Relaxed point defects in Nd2ZnSi3 (P6/mmm)

Each is one defect in a periodic cell, named by the atoms that it adds and removes. Nearby atoms may have rearranged, and its site needn't be the most stable one. Unless it was free, the lattice is the bulk crystal's, which may come from another functional.

One interstitial N atom (NNd16Si24Zn8), relaxed in r2SCAN with the lattice free:
49
Lattice="-0.0062 0 -8.6353 -8.173 0 4.3116 -16.3398 14.2078 17.2584" pbc="T T T"
Si -2.042 1.199 -6.474
Nd -4.087 0.01 -4.352
Nd -0.027 0.01 -4.296
N -6.136 0.01 -3.115
Si -2.053 1.199 -2.157
Si -8.197 2.432 -2.244
Zn -4.066 2.44 -2.223
Si -6.131 1.359 -2.035
Nd -4.064 0.01 0.019
Nd -10.225 3.58 -0.039
Nd -6.119 3.589 -0.015
Si -6.134 1.204 2.145
Si -8.177 2.382 2.09
Zn -4.089 2.387 2.11
Si -12.244 4.786 2.135
Zn -8.18 4.751 2.118
Si -10.209 5.942 2.125
Si -10.209 8.286 2.125
Nd -8.158 0.01 4.251
Nd -10.207 3.586 4.284
Nd -6.127 3.656 4.285
Nd -12.25 7.114 4.29
Si -12.251 4.756 6.439
Si -14.299 5.934 6.449
Si -10.222 5.938 6.447
Si -14.299 8.294 6.449
Si -10.222 8.29 6.447
Zn -16.353 9.477 6.43
Si -12.251 9.472 6.439
Zn -8.177 4.777 6.466
Nd -16.348 7.114 8.601
Nd -12.253 7.114 8.598
Nd -18.38 10.642 8.595
Nd -14.3 10.573 8.597
Zn -20.435 11.841 10.733
Si -16.364 11.796 10.703
Si -14.295 5.938 10.772
Si -14.295 8.291 10.772
Si -12.237 9.442 10.771
Zn -16.351 9.451 10.777
Si -18.382 13.029 10.784
Nd -16.335 7.114 12.917
Nd -18.392 10.648 12.908
Nd -14.286 10.639 12.932
Zn -20.405 11.788 15.036
Si -16.343 11.846 15.037
Si -18.392 13.029 15.101
Si -22.471 12.869 15.223
Si -22.474 13.025 19.404
